Relaxed crystal structures

PbV2O6 (C2/m), relaxed in r2SCAN+rVV10:
{"group": "C2/m", "cell": {"a": 15.473, "b": 3.656, "c": 9.349, "beta": 111.14}, "sites": [["Pb", "4i", 0.1243, 0, 0.2201], ["V", "4i", 0.1645, 0, 0.6324], ["V", "4i", 0.3951, 0, 0.1535], ["O", "4i", 0.0934, 0, 0.4548], ["O", "4i", 0.11, 0, 0.7928], ["O", "4i", 0.2735, 0, 0.6346], ["O", "4i", 0.3332, 0, 0.3058], ["O", "4i", 0.3325, 0, 0.9712], ["O", "4i", 0.4933, 0, 0.83]]}

AlVO4 (Cmcm), relaxed in r2SCAN+rVV10:
{"group": "Cmcm", "cell": {"a": 5.491, "b": 8.02, "c": 5.794}, "sites": [["Al", "4a", 0, 0, 0], ["V", "4c", 0, 0.359, 0.25], ["O", "8f", 0, 0.2348, 0.0238], ["O", "8g", 0.2714, 0.4823, 0.25]]}

ScVO4 (Cmcm), relaxed in r2SCAN+rVV10:
{"group": "Cmcm", "cell": {"a": 5.68, "b": 8.355, "c": 6.486}, "sites": [["Sc", "4a", 0, 0, 0], ["V", "4c", 0, 0.3621, 0.25], ["O", "8f", 0, 0.2471, 0.0413], ["O", "8g", 0.2601, 0.4779, 0.25]]}

GaVO4 (Cmcm), relaxed in r2SCAN+rVV10:
{"group": "Cmcm", "cell": {"a": 5.572, "b": 8.136, "c": 5.984}, "sites": [["Ga", "4a", 0, 0, 0], ["V", "4c", 0, 0.3595, 0.25], ["O", "8f", 0, 0.2396, 0.0275], ["O", "8g", 0.2662, 0.4814, 0.25]]}

Mg2V2O7 (C2/m), relaxed in r2SCAN+rVV10:
{"group": "C2/m", "cell": {"a": 6.353, "b": 8.576, "c": 4.931, "beta": 102.31}, "sites": [["Mg", "4h", 0, 0.3146, 0.5], ["V", "4i", 0.246, 0, 0.8965], ["O", "2a", 0, 0, 0], ["O", "4i", 0.4191, 0, 0.223], ["O", "8j", 0.2308, 0.1659, 0.707]]}
